Relaxed crystal structures

KAuHg2H2 (Immm), relaxed in r2SCAN+rVV10:
{"group": "Immm", "cell": {"a": 4.107, "b": 6.131, "c": 10.394}, "sites": [["K", "2a", 0, 0, 0], ["Au", "2c", 0.5, 0.5, 0], ["Hg", "4j", 0.5, 0, 0.2901], ["H", "4h", 0, 0.2661, 0.5]]}

SnGeSi2H2 (P3m1), relaxed in r2SCAN+rVV10:
{"group": "P3m1", "cell": {"a": 4.11, "c": 7.627}, "sites": [["H", "1b", "1/3", "2/3", 0.055], ["Si", "1b", "1/3", "2/3", 0.2504], ["Ge", "1a", 0, 0, 0.34], ["Sn", "1a", 0, 0, 0.6848], ["Si", "1c", "2/3", "1/3", 0.7995], ["H", "1c", "2/3", "1/3", 0.9949]]}

GeSiH (P-3m1), relaxed in r2SCAN+rVV10:
{"group": "P-3m1", "cell": {"a": 3.928, "c": 7.851}, "sites": [["H", "2d", "1/3", "2/3", 0.0592], ["Si", "2d", "1/3", "2/3", 0.249], ["Ge", "2c", 0, 0, 0.3446]]}

KBa2NH2 (P-3m1), relaxed in r2SCAN+rVV10:
{"group": "P-3m1", "cell": {"a": 3.982, "c": 10.115}, "sites": [["N", "1a", 0, 0, 0], ["Ba", "2d", "1/3", "2/3", 0.1484], ["H", "2d", "2/3", "1/3", 0.3412], ["K", "1b", 0, 0, 0.5]]}

NaBa2NH2 (P-3m1), relaxed in r2SCAN+rVV10:
{"group": "P-3m1", "cell": {"a": 3.887, "c": 9.652}, "sites": [["N", "1a", 0, 0, 0], ["Ba", "2d", "1/3", "2/3", 0.158], ["H", "2d", "2/3", "1/3", 0.3651], ["Na", "1b", 0, 0, 0.5]]}

Sr2AgPH2 (P63/mmc), relaxed in r2SCAN+rVV10:
{"group": "P6_3/mmc", "cell": {"a": 4.329, "c": 14.95}, "sites": [["P", "2b", 0, 0, 0.25], ["Ag", "2d", "1/3", "2/3", 0.75], ["Sr", "4f", "1/3", "2/3", 0.1117], ["H", "4f", "1/3", "2/3", 0.5557]]}

CsMg2SbH2 (P-3m1), relaxed in r2SCAN+rVV10:
{"group": "P-3m1", "cell": {"a": 4.578, "c": 8.776}, "sites": [["Sb", "1a", 0, 0, 0], ["Mg", "2d", "1/3", "2/3", 0.133], ["H", "2d", "1/3", "2/3", 0.3366], ["Cs", "1b", 0, 0, 0.5]]}

CsMg2BiH2 (P-3m1), relaxed in r2SCAN+rVV10:
{"group": "P-3m1", "cell": {"a": 4.663, "c": 8.75}, "sites": [["Bi", "1a", 0, 0, 0], ["Mg", "2d", "1/3", "2/3", 0.1365], ["H", "2d", "1/3", "2/3", 0.3406], ["Cs", "1b", 0, 0, 0.5]]}

CsZn2AsH2 (P-3m1), relaxed in r2SCAN+rVV10:
{"group": "P-3m1", "cell": {"a": 4.116, "c": 8.26}, "sites": [["As", "1a", 0, 0, 0], ["Zn", "2d", "1/3", "2/3", 0.1205], ["H", "2d", "1/3", "2/3", 0.3139], ["Cs", "1b", 0, 0, 0.5]]}

Zn2(NH2)As (Cmcm), relaxed in r2SCAN:
{"group": "Cmcm", "cell": {"a": 4.068, "b": 6.78, "c": 12.035}, "sites": [["As", "4a", 0, 0, 0], ["Zn", "8f", 0, 0.3331, 0.0893], ["N", "4c", 0, 0.4144, 0.25], ["H", "8g", 0.1964, 0.5081, 0.25]]}

Cs2GaBiH2 (Imm2), relaxed in r2SCAN+rVV10:
{"group": "Imm2", "cell": {"a": 4.412, "b": 6.448, "c": 11.862}, "sites": [["Bi", "2a", 0, 0, 0], ["Ga", "2b", 0, 0.5, 0.6355], ["H", "4d", 0, 0.3089, 0.7266], ["Cs", "2a", 0, 0, 0.3952], ["Cs", "2b", 0, 0.5, 0.2099]]}

Rb2GaBiH2 (Imm2), relaxed in r2SCAN+rVV10:
{"group": "Imm2", "cell": {"a": 4.336, "b": 6.046, "c": 11.857}, "sites": [["Bi", "2a", 0, 0, 0], ["Ga", "2b", 0, 0.5, 0.6383], ["H", "4d", 0, 0.2966, 0.7299], ["Rb", "2a", 0, 0, 0.3932], ["Rb", "2b", 0, 0.5, 0.2064]]}

Cs2InBiH2 (Imm2), relaxed in r2SCAN:
{"group": "Imm2", "cell": {"a": 4.641, "b": 6.57, "c": 12.623}, "sites": [["Bi", "2a", 0, 0, 0], ["In", "2b", 0, 0.5, 0.6369], ["H", "4d", 0, 0.2941, 0.7356], ["Cs", "2a", 0, 0, 0.4004], ["Cs", "2b", 0, 0.5, 0.2149]]}

Cs2TlBiH2 (Imm2), relaxed in r2SCAN:
{"group": "Imm2", "cell": {"a": 4.707, "b": 6.53, "c": 12.731}, "sites": [["Bi", "2a", 0, 0, 0], ["Tl", "2b", 0, 0.5, 0.6378], ["H", "4d", 0, 0.2896, 0.7401], ["Cs", "2a", 0, 0, 0.3993], ["Cs", "2b", 0, 0.5, 0.2089]]}

Rb2AlBiH2 (Imm2), relaxed in r2SCAN:
{"group": "Imm2", "cell": {"a": 4.377, "b": 6.142, "c": 12.182}, "sites": [["Bi", "2a", 0, 0, 0], ["Al", "2b", 0, 0.5, 0.6341], ["H", "4d", 0, 0.2975, 0.7251], ["Rb", "2a", 0, 0, 0.393], ["Rb", "2b", 0, 0.5, 0.2092]]}

K2AlBiH2 (Imm2), relaxed in r2SCAN:
{"group": "Imm2", "cell": {"a": 4.306, "b": 5.804, "c": 12.201}, "sites": [["Bi", "2a", 0, 0, 0], ["Al", "2b", 0, 0.5, 0.6366], ["H", "4d", 0, 0.2847, 0.7267], ["K", "2a", 0, 0, 0.3996], ["K", "2b", 0, 0.5, 0.2022]]}

Cs2InBiH2 (Imm2), relaxed in r2SCAN+rVV10:
{"group": "Imm2", "cell": {"a": 4.609, "b": 6.501, "c": 12.285}, "sites": [["Bi", "2a", 0, 0, 0], ["In", "2b", 0, 0.5, 0.6403], ["H", "4d", 0, 0.2923, 0.7415], ["Cs", "2a", 0, 0, 0.4047], ["Cs", "2b", 0, 0.5, 0.2193]]}
